Relaxed crystal structures

MgV11Ga8C4 (C2), no spin, relaxed in r2SCAN:
{"group": "C2", "cell": {"a": 9.379, "b": 9.36, "c": 6.678, "beta": 90.76}, "sites": [["Mg", "2a", 0, 0, 0], ["V", "2b", 0, 0.9133, 0.5], ["V", "4c", 0.0416, 0.4574, 0.7513], ["V", "4c", 0.0848, 0.1641, 0.6603], ["V", "4c", 0.0856, 0.7461, 0.8313], ["V", "4c", 0.2053, 0.3695, 0.4194], ["V", "4c", 0.2068, 0.5385, 0.0897], ["Ga", "4c", 0.1236, 0.6495, 0.4431], ["Ga", "4c", 0.127, 0.2655, 0.0562], ["Ga", "4c", 0.1951, 0.0816, 0.308], ["Ga", "4c", 0.1947, 0.8286, 0.1952], ["C", "2a", 0, 0.5804, 0], ["C", "2b", 0, 0.3337, 0.5], ["C", "4c", 0.128, 0.9554, 0.7387]]}

V11Ga8AlC4 (C2), no spin, relaxed in r2SCAN:
{"group": "C2", "cell": {"a": 9.311, "b": 9.359, "c": 6.653, "beta": 90.04}, "sites": [["V", "2a", 0, 0, 0], ["V", "4c", 0.0417, 0.5441, 0.2503], ["V", "4c", 0.0824, 0.2523, 0.1638], ["V", "4c", 0.0844, 0.835, 0.3338], ["V", "4c", 0.208, 0.4589, 0.9164], ["V", "4c", 0.2101, 0.6269, 0.5837], ["Ga", "4c", 0.124, 0.7366, 0.9418], ["Ga", "4c", 0.1262, 0.3524, 0.5578], ["Ga", "4c", 0.1957, 0.169, 0.8088], ["Ga", "4c", 0.1961, 0.9167, 0.6967], ["Al", "2b", 0, 0.0818, 0.5], ["C", "2a", 0, 0.4206, 0], ["C", "2b", 0, 0.6671, 0.5], ["C", "4c", 0.1219, 0.0439, 0.2458]]}

NaV11Ga8C4 (C2), no spin, relaxed in r2SCAN:
{"group": "C2", "cell": {"a": 9.408, "b": 9.359, "c": 6.713, "beta": 91.35}, "sites": [["Na", "2a", 0, 0, 0], ["V", "2b", 0, 0.9085, 0.5], ["V", "4c", 0.0421, 0.454, 0.7523], ["V", "4c", 0.0857, 0.1592, 0.6576], ["V", "4c", 0.0865, 0.741, 0.8295], ["V", "4c", 0.2032, 0.3636, 0.4222], ["V", "4c", 0.205, 0.5338, 0.0947], ["Ga", "4c", 0.1236, 0.6455, 0.4438], ["Ga", "4c", 0.1278, 0.2624, 0.0556], ["Ga", "4c", 0.1944, 0.0774, 0.3078], ["Ga", "4c", 0.1935, 0.8238, 0.1938], ["C", "2a", 0, 0.5768, 0], ["C", "2b", 0, 0.3306, 0.5], ["C", "4c", 0.1329, 0.9512, 0.7311]]}
